Relaxed structures: KBaAs

In KBaAs, every K atom was replaced by Na, Rb or Cs. Each began in the structure of KBaAs, and the atoms and the lattice relaxed within its symmetry.

KBaAs (P-62m), relaxed in PBEsol (GPAW):
{"group": "P-62m", "cell": {"a": 8.466, "c": 4.907}, "sites": [["As", "1b", 0, 0, 0.5], ["As", "2c", "1/3", "2/3", 0], ["Ba", "3g", 0, 0.5927, 0.5], ["K", "3f", 0, 0.2483, 0]]}

KBaAs (P-62m), relaxed in MS-B86bl (VASP):
{"group": "P-62m", "cell": {"a": 8.683, "c": 5.024}, "sites": [["As", "1b", 0, 0, 0.5], ["As", "2c", "1/3", "2/3", 0], ["Ba", "3g", 0, 0.5933, 0.5], ["K", "3f", 0, 0.2482, 0]]}

NaBaAs (P-62m), relaxed in r2SCAN (VASP):
{"group": "P-62m", "cell": {"a": 8.105, "c": 4.788}, "sites": [["As", "1b", 0, 0, 0.5], ["As", "2c", "1/3", "2/3", 0], ["Ba", "3g", 0, 0.5858, 0.5], ["Na", "3f", 0, 0.242, 0]]}

NaBaAs (P-62m), relaxed in MS-B86bl (VASP):
{"group": "P-62m", "cell": {"a": 8.186, "c": 4.827}, "sites": [["As", "1b", 0, 0, 0.5], ["As", "2c", "1/3", "2/3", 0], ["Ba", "3g", 0, 0.5873, 0.5], ["Na", "3f", 0, 0.2432, 0]]}

NaBaAs (P-62m), relaxed in HSE06 (VASP):
{"group": "P-62m", "cell": {"a": 8.113, "c": 4.77}, "sites": [["As", "1b", 0, 0, 0.5], ["As", "2c", "1/3", "2/3", 0], ["Ba", "3g", 0, 0.5853, 0.5], ["Na", "3f", 0, 0.2408, 0]]}

RbBaAs (P-62m), unstable to distortion according to a learned potential, relaxed in r2SCAN (VASP):
{"group": "P-62m", "cell": {"a": 8.782, "c": 5.039}, "sites": [["As", "1b", 0, 0, 0.5], ["As", "2c", "1/3", "2/3", 0], ["Ba", "3g", 0, 0.5951, 0.5], ["Rb", "3f", 0, 0.2501, 0]]}

RbBaAs (P-62m), unstable to distortion according to a learned potential, relaxed in MS-B86bl (VASP):
{"group": "P-62m", "cell": {"a": 8.902, "c": 5.104}, "sites": [["As", "1b", 0, 0, 0.5], ["As", "2c", "1/3", "2/3", 0], ["Ba", "3g", 0, 0.5961, 0.5], ["Rb", "3f", 0, 0.2506, 0]]}

RbBaAs (P-62m), unstable to distortion according to a learned potential, relaxed in HSE06 (VASP):
{"group": "P-62m", "cell": {"a": 8.794, "c": 5.034}, "sites": [["As", "1b", 0, 0, 0.5], ["As", "2c", "1/3", "2/3", 0], ["Ba", "3g", 0, 0.5945, 0.5], ["Rb", "3f", 0, 0.2498, 0]]}

CsBaAs (P-62m), unstable to distortion according to a learned potential, relaxed in r2SCAN (VASP):
{"group": "P-62m", "cell": {"a": 9.052, "c": 5.069}, "sites": [["As", "1b", 0, 0, 0.5], ["As", "2c", "1/3", "2/3", 0], ["Ba", "3g", 0, 0.5958, 0.5], ["Cs", "3f", 0, 0.2523, 0]]}

CsBaAs (P-62m), unstable to distortion according to a learned potential, relaxed in MS-B86bl (VASP):
{"group": "P-62m", "cell": {"a": 9.147, "c": 5.128}, "sites": [["As", "1b", 0, 0, 0.5], ["As", "2c", "1/3", "2/3", 0], ["Ba", "3g", 0, 0.5964, 0.5], ["Cs", "3f", 0, 0.2524, 0]]}

CsBaAs (P-62m), unstable to distortion according to a learned potential, relaxed in HSE06 (VASP):
{"group": "P-62m", "cell": {"a": 9.047, "c": 5.066}, "sites": [["As", "1b", 0, 0, 0.5], ["As", "2c", "1/3", "2/3", 0], ["Ba", "3g", 0, 0.5955, 0.5], ["Cs", "3f", 0, 0.2516, 0]]}

RbBaAs (P-62m), held on the lattice of KBaAs, relaxed in PBEsol (GPAW):
{"group": "P-62m", "cell": {"a": 8.466, "c": 4.907}, "sites": [["As", "1b", 0, 0, 0.5], ["As", "2c", "1/3", "2/3", 0], ["Ba", "3g", 0, 0.5948, 0.5], ["Rb", "3f", 0, 0.25, 0]]}

RbBaAs (P-62m), held on the lattice of KBaAs, relaxed in r2SCAN (VASP):
{"group": "P-62m", "cell": {"a": 8.561, "c": 4.962}, "sites": [["As", "1b", 0, 0, 0.5], ["As", "2c", "1/3", "2/3", 0], ["Ba", "3g", 0, 0.5941, 0.5], ["Rb", "3f", 0, 0.2494, 0]]}

RbBaAs (P-62m), held on the lattice of KBaAs, relaxed in MS-B86bl (VASP):
{"group": "P-62m", "cell": {"a": 8.683, "c": 5.024}, "sites": [["As", "1b", 0, 0, 0.5], ["As", "2c", "1/3", "2/3", 0], ["Ba", "3g", 0, 0.5953, 0.5], ["Rb", "3f", 0, 0.2501, 0]]}

RbBaAs (P-62m), held on the lattice of KBaAs, relaxed in HSE06 (VASP):
{"group": "P-62m", "cell": {"a": 8.576, "c": 4.958}, "sites": [["As", "1b", 0, 0, 0.5], ["As", "2c", "1/3", "2/3", 0], ["Ba", "3g", 0, 0.5937, 0.5], ["Rb", "3f", 0, 0.2493, 0]]}
